Relaxed surfaces of Dy2SbSe (R-3m)

Miller indices refer to the conventional cell with roughly a = 4.2 Å, c = 20.6 Å. A slab's termination, or an adsorbate's site, needn't be the most stable one. Unless it was free, the lattice is the bulk crystal's, which may come from another functional.

A (10-14) slab (10 Dy, 5 Sb and 5 Se atoms), relaxed in r2SCAN+rVV10:
20
Lattice="4.2064 0 0 0 8.3838 0 0 0 27.3036" pbc="T T F"
Sb 2.103 2.044 7.442
Se 2.103 6.268 7.652
Dy 0 4.194 7.831
Dy 0 8.314 7.939
Dy 2.103 1.999 10.626
Dy 2.103 6.358 10.617
Sb 0 4.174 10.732
Se 0 8.375 10.717
Dy 0 0.052 13.583
Se 2.103 2.081 13.652
Dy 0 4.111 13.721
Sb 2.103 6.273 13.652
Se 0 4.172 16.587
Sb 0 8.373 16.571
Dy 2.103 2.163 16.677
Dy 2.103 6.188 16.687
Dy 0 4.232 19.365
Dy 0 8.352 19.472
Se 2.103 6.279 19.651
Sb 2.103 2.118 19.862

A (20-25) slab (28 Dy, 14 Sb and 14 Se atoms), relaxed in r2SCAN+rVV10:
56
Lattice="8.4128 0 0 -2.1032 14.9548 0 0 0 26.9919" pbc="T T F"
Se 0.001 9.659 7.77
Sb 4.206 13.525 8.216
Dy 2.035 11.422 8.404
Dy 6.377 11.421 8.406
Sb 0.001 13.573 8.379
Dy -0.033 0.624 9.066
Dy 4.24 0.625 9.065
Se 2.095 2.658 9.286
Se 6.317 2.676 9.29
Sb 2.136 6.719 9.904
Sb 6.274 6.718 9.905
Dy 0 4.599 9.992
Dy 4.205 4.571 9.983
Dy -0.002 8.754 10.46
Dy 4.208 8.814 10.632
Se 2.069 10.825 11.119
Se 6.344 10.825 11.12
Dy 4.206 12.817 11.385
Dy 0 12.861 11.469
Sb 4.222 0.005 11.882
Sb 8.396 0 11.882
Dy 2.097 2.143 12.212
Dy 6.316 2.16 12.216
Se 0.004 4.107 12.737
Se 4.203 4.106 12.703
Dy 2.1 6.112 13.018
Dy 6.312 6.104 13.018
Sb -0.002 8.22 13.46
Sb 4.208 8.214 13.532
Dy 2.106 10.322 13.974
Dy 6.307 10.33 13.974
Se 0.004 12.328 14.289
Se 4.203 12.327 14.255
Dy 2.11 14.291 14.78
Dy 6.303 14.274 14.776
Sb 2.087 1.474 15.11
Sb 6.326 1.479 15.11
Dy 4.206 3.573 15.523
Dy 0.001 3.617 15.607
Se 2.137 5.609 15.873
Se 6.275 5.609 15.872
Dy -0.002 7.62 16.36
Dy 4.209 7.68 16.532
Dy 4.206 11.835 17
Dy 0.002 11.862 17.009
Sb 2.07 9.714 17.088
Sb 6.345 9.715 17.087
Se 2.111 13.776 17.706
Se 6.302 13.758 17.702
Dy 2.07 0.854 17.927
Dy 6.342 0.855 17.926
Sb 4.205 2.861 18.613
Dy 2.172 5.012 18.588
Dy 6.242 5.013 18.586
Sb 0 2.909 18.776
Se 4.206 6.775 19.222

A (20-25) slab (14 Dy, 7 Sb and 7 Se atoms), relaxed in r2SCAN+rVV10 with the first 10 atoms held:
28
Lattice="4.2064 0 0 -2.1032 14.9548 0 0 0 26.5454" pbc="T T F"
Sb 0 8.217 11.385
Dy 2.103 10.34 11.771
Se 0 12.325 12.217
Dy 2.103 14.311 12.664
Sb 2.103 1.479 13.049
Dy 0 3.602 13.435
Se 2.103 5.587 13.882
Dy 0 7.573 14.328
Sb 2.103 9.696 14.714
Dy 0 11.818 15.1
Sb 2.103 6.732 7.832
Dy 0 4.609 7.984
Dy 0 8.804 8.572
Se 2.103 10.866 8.832
Sb 0 0.007 9.472
Dy 0 12.821 9.504
Dy 2.103 2.086 10.122
Se 0 4.101 10.673
Dy 2.103 6.079 10.978
Se 2.103 13.829 15.507
Dy 2.103 0.95 16.078
Sb 0 3.029 16.573
Dy 2.103 5.118 16.591
Se 0 7.039 17.256
Dy 2.103 9.085 17.531
Sb 0 11.088 18.243
Dy 2.103 13.303 18.264
Se 2.103 0.096 18.727

A (10-17) slab (28 Dy, 14 Sb and 14 Se atoms), relaxed in r2SCAN+rVV10:
56
Lattice="8.4128 0 0 -2.1032 10.9062 0 0 0 31.3174" pbc="T T F"
Se -0.004 6.198 7.684
Dy 1.964 4.345 8.367
Dy 6.446 4.341 8.367
Sb 4.203 2.314 8.523
Sb 0.002 2.185 8.636
Dy 2.16 0.384 9.644
Dy 6.25 0.393 9.639
Se 2.118 9.262 9.898
Se 6.293 9.298 9.909
Dy -0.01 7.303 10.311
Dy 4.214 7.38 10.558
Sb 6.297 5.25 11.132
Sb 2.114 5.259 11.13
Dy 4.198 3.108 11.635
Dy 0.007 3.134 11.677
Se 2.096 1.223 12.293
Se 6.315 1.219 12.282
Dy 2.089 10.177 12.733
Dy 6.325 10.163 12.748
Sb 0.003 8.062 13.321
Sb 4.204 8.094 13.396
Dy 2.099 6.006 14.034
Dy 6.314 6.009 14.025
Se 0.003 4.039 14.506
Se 4.204 4.037 14.485
Dy 2.099 2.068 15.032
Dy 6.313 2.069 15.006
Sb 4.208 0 15.653
Sb 8.411 0 15.665
Dy 0.004 8.838 16.286
Dy 4.203 8.837 16.312
Se 2.1 6.867 16.812
Se 6.312 6.869 16.832
Dy 0.004 4.9 17.284
Dy 4.202 4.897 17.292
Sb 6.312 2.812 17.921
Sb 2.1 2.844 17.996
Dy 0.014 0.73 18.584
Dy 4.191 0.743 18.569
Se 0.007 9.683 19.024
Se 4.201 9.688 19.035
Dy 2.096 7.772 19.641
Dy 6.318 7.799 19.682
Sb -0.011 5.647 20.187
Sb 4.219 5.656 20.185
Dy 6.302 3.526 20.76
Dy 2.113 3.603 21.006
Se -0.015 1.644 21.419
Se 4.223 1.608 21.409
Dy -0.057 10.522 21.674
Dy 4.266 10.514 21.679
Sb 2.101 8.721 22.681
Sb 6.313 8.592 22.794
Dy 0.139 6.561 22.951
Dy 4.07 6.565 22.95
Se 2.107 4.708 23.633

A (10-17) slab (14 Dy, 7 Sb and 7 Se atoms), relaxed in r2SCAN+rVV10 with the first 12 atoms held:
28
Lattice="4.2064 0 0 -2.1032 10.9062 0 0 0 30.8051" pbc="T T F"
Se 2.103 1.194 12.235
Dy 2.103 10.131 12.747
Sb 0 8.067 13.376
Dy 2.103 6.003 14.005
Se 0 4.034 14.517
Dy 2.103 2.064 15.03
Sb 0 0 15.659
Dy 0 8.843 16.288
Se 2.103 6.873 16.8
Dy 0 4.903 17.312
Sb 2.103 2.839 17.941
Dy 0 0.775 18.57
Se 0 6.301 7.756
Dy 2.103 4.532 8.287
Sb 0 2.297 8.599
Dy 2.103 0.416 9.565
Se 2.103 9.316 9.926
Dy 0 7.31 10.347
Sb 2.103 5.244 11.133
Dy 0 3.129 11.669
Se 0 9.708 19.019
Dy 2.103 7.794 19.637
Sb 0 5.673 20.19
Dy 2.103 3.564 20.842
Se 0 1.636 21.419
Dy 0 10.533 21.663
Sb 2.103 8.635 22.708
Dy 0 6.564 22.938
